Relaxed surfaces of Zn3Ga2Se6 (C2)

Miller indices refer to the conventional cell with roughly a = 12.5 Å, b = 5.6 Å, c = 7.9 Å, beta = 108.4°. A slab's termination, or an adsorbate's site, needn't be the most stable one. Unless it was free, the lattice is the bulk crystal's, which may come from another functional.

A (20-1) slab (4 Ga, 12 Se and 6 Zn atoms), relaxed in r2SCAN:
22
Lattice="5.5649 0 0 2.7825 8.2855 0 0 0 25.2082" pbc="T T F"
Zn 2.788 2.739 8.199
Se 4.337 1.101 8.288
Se 6.797 4.364 8.278
Se 4.159 6.893 8.306
Zn 5.522 2.769 9.77
Ga 2.812 5.61 9.785
Ga 5.591 8.088 9.756
Se 1.444 1.33 11.176
Se 4.193 4.205 11.196
Se 6.868 6.763 11.308
Zn 2.803 2.819 12.601
Zn 2.803 8.18 12.607
Se 6.868 4.236 13.9
Se 4.226 1.384 14.033
Se 4.193 6.794 14.012
Ga 2.812 5.39 15.423
Zn 5.522 8.231 15.438
Ga 5.591 2.911 15.452
Se 1.555 1.613 16.92
Se 4.159 4.106 16.903
Se 6.797 6.636 16.93
Zn 2.788 8.26 17.009

A (10-2) slab (12 Ga, 36 Se and 18 Zn atoms), relaxed in r2SCAN:
66
Lattice="5.5649 0 0 0 23.7492 0 0 0 24.0748" pbc="T T F"
Se 3.819 11.777 6.423
Se 4.105 19.754 6.827
Se 4.196 3.986 6.92
Se 4.211 23.73 6.875
Se 4.193 15.649 7.012
Se 4.281 7.919 7.098
Zn 3.114 1.995 7.546
Ga 3.097 13.658 7.513
Ga 3.166 21.687 7.521
Zn 3.019 9.941 7.588
Zn 3.054 5.947 7.713
Se 1.423 17.638 8.788
Zn 5.442 19.481 8.797
Ga 0.003 15.71 8.933
Zn 5.451 3.996 9.005
Se 1.316 21.658 9.038
Zn 5.455 23.684 9.021
Se 1.331 1.952 9.132
Ga 5.564 7.894 9.149
Se 1.261 13.592 9.073
Se 1.274 9.948 9.24
Se 1.333 5.903 9.33
Zn 2.57 17.636 10.922
Se 4.133 19.651 10.928
Se 4.189 11.707 11.008
Se 4.138 15.676 10.986
Ga 2.801 1.838 11.141
Se 4.049 3.914 11.066
Se 4.045 7.722 11.067
Zn 2.716 13.646 11.051
Zn 2.747 21.68 11.086
Se 4.188 23.646 11.094
Ga 2.775 9.8 11.164
Ga 0.018 3.794 12.934
Ga 5.557 19.581 12.911
Se 1.266 1.718 13.009
Se 1.406 5.735 12.98
Zn 5.53 7.701 12.988
Zn 5.498 15.735 13.024
Se 1.262 21.659 13.008
Se 1.351 9.73 13.147
Se 1.355 13.704 13.089
Se 1.407 17.674 13.066
Zn 5.353 11.745 13.153
Se 4.116 23.477 14.745
Se 4.056 19.433 14.835
Se 4.114 3.68 14.943
Ga 2.782 21.487 14.926
Se 4.098 7.723 15.037
Se 4.044 15.789 15.002
Zn 2.669 1.636 15.07
Zn 2.673 5.697 15.054
Ga 2.785 13.671 15.142
Zn 2.659 9.9 15.278
Se 4.206 11.743 15.287
Zn 0.272 23.434 16.362
Zn 0.331 3.637 16.528
Zn 0.237 19.44 16.486
Ga 0.384 7.694 16.554
Ga 0.315 15.723 16.562
Se 1.498 21.462 16.977
Se 1.41 13.732 17.062
Se 1.413 1.646 17.155
Se 1.428 5.651 17.2
Se 1.322 9.627 17.248
Se 1.036 17.604 17.652

A (100) slab (4 Ga, 12 Se and 6 Zn atoms), relaxed in r2SCAN:
22
Lattice="5.5649 0 0 0 7.8828 0 0 0 23.8496" pbc="T T F"
Se 1.569 7.793 6.403
Se 1.346 3.902 6.84
Zn 2.481 1.823 7.431
Ga 2.47 5.937 7.401
Zn 5.455 3.92 8.847
Se 4.297 6.059 8.898
Se 4.284 1.807 9.003
Se 1.402 0.079 10.832
Se 1.464 3.983 10.901
Zn 2.907 6.005 10.898
Ga 2.918 1.995 10.955
Ga 0.135 0.108 12.894
Se 4.246 6.002 12.948
Se 4.184 2.023 13.018
Zn 0.124 3.98 12.952
Se 1.502 0.295 14.847
Se 1.515 3.926 14.952
Zn 2.672 6.065 15.003
Zn 5.264 0.279 16.418
Ga 5.253 4.049 16.448
Se 4.129 6.083 17.01
Se 4.352 2.192 17.447

A (001) slab (4 Ga, 12 Se and 6 Zn atoms), relaxed in r2SCAN:
22
Lattice="5.5649 0 0 -2.7825 6.2971 0 0 0 27.6956" pbc="T T F"
Se 1.27 4.435 6.888
Se 4.242 1.972 8.039
Ga 0.391 6.173 8.056
Zn 2.708 3.769 8.673
Se -1.466 5.725 9.526
Zn -0.142 1.412 10.114
Se 1.404 3.239 10.752
Zn -0.03 5.136 11.468
Se 4.212 0.672 12.091
Ga 2.812 2.526 12.633
Se -1.498 4.491 13.311
Se 1.285 1.806 14.385
Ga 0.03 3.771 15.063
Se 1.43 5.625 15.605
Zn 2.752 1.161 16.227
Se 4.186 3.058 16.944
Zn 2.64 4.885 17.582
Se 1.317 0.573 18.17
Zn -0.074 2.528 19.023
Ga 3.174 0.124 19.639
Se 1.459 4.326 19.657
Se 4.052 1.862 20.808

A (21-1) slab (12 Ga, 36 Se and 18 Zn atoms), relaxed in r2SCAN with the first 22 atoms held:
66
Lattice="9.6492 0 0 0.2044 13.616 0 0 0 24.0548" pbc="T T F"
Zn 9.552 3.279 10.934
Se 3.899 1.125 10.963
Zn 6.35 1.164 11.044
Se 0.828 5.621 11.046
Se 4.088 7.873 11.049
Se 7.483 10.098 11.038
Se 0.918 12.299 11.007
Se 7.15 3.443 11.139
Zn 3.299 5.53 11.063
Ga 6.551 7.901 11.06
Ga 3.348 12.44 11.104
Se 0.781 9.047 12.945
Zn 6.435 11.2 12.916
Se 0.766 2.178 13.03
Ga 3.229 2.206 13.042
Se 4.161 4.403 13.02
Se 7.245 6.604 12.989
Zn 3.233 9.085 13.026
Se 7.36 13.542 13.028
Zn 9.83 13.451 13.045
Ga 9.675 6.745 13.085
Se 4.033 11.364 13.121
Se 4.162 0.917 6.254
Se 4.107 7.889 6.873
Se 7.405 10.186 6.896
Se 7.137 3.5 7.001
Se 0.792 5.669 6.978
Se 0.925 12.529 7.053
Zn 6.12 1.312 7.384
Zn 3.354 12.849 7.407
Zn 9.431 3.582 7.612
Ga 3.075 5.99 7.573
Ga 9.537 10.423 7.649
Zn 3.322 8.952 8.855
Se 3.991 4.324 9.021
Se 7.166 6.845 8.954
Zn 9.608 6.826 9.004
Zn 6.661 11.093 8.974
Ga 9.642 0.027 9.098
Se 1.015 2.182 9.054
Ga 6.453 4.531 9.093
Se 4.181 11.307 9.081
Se 7.403 13.538 9.098
Se 0.911 9.056 9.242
Se 7.157 3.298 14.842
Zn 3.073 5.522 14.927
Se 3.893 0.856 14.966
Se 4.081 7.875 14.995
Se 7.343 10.077 14.985
Se 1.077 12.32 14.998
Ga 6.31 1.059 15.051
Zn 9.639 3.379 15.121
Se 0.685 5.701 15.136
Zn 6.597 7.718 15.101
Ga 0.166 10.08 15.07
Ga 6.143 4.732 16.447
Zn 9.35 0.149 16.455
Zn 2.918 2.421 16.492
Ga 3.145 9.363 16.66
Zn 6.282 11.411 16.663
Se 3.886 4.506 17.097
Se 7.215 6.617 17.124
Se 0.874 9.064 17.087
Se 7.222 13.607 17.087
Se 0.659 2.215 17.162
Se 4.31 10.959 17.805
